Relaxed crystal structures

CoF3 (Ibam), relaxed in r2SCANh:
{"group": "Ibam", "cell": {"a": 5.291, "b": 5.215, "c": 7.628}, "sites": [["Co", "4c", 0, 0, 0], ["F", "4a", 0, 0, 0.25], ["F", "8j", 0.1936, 0.292, 0]]}
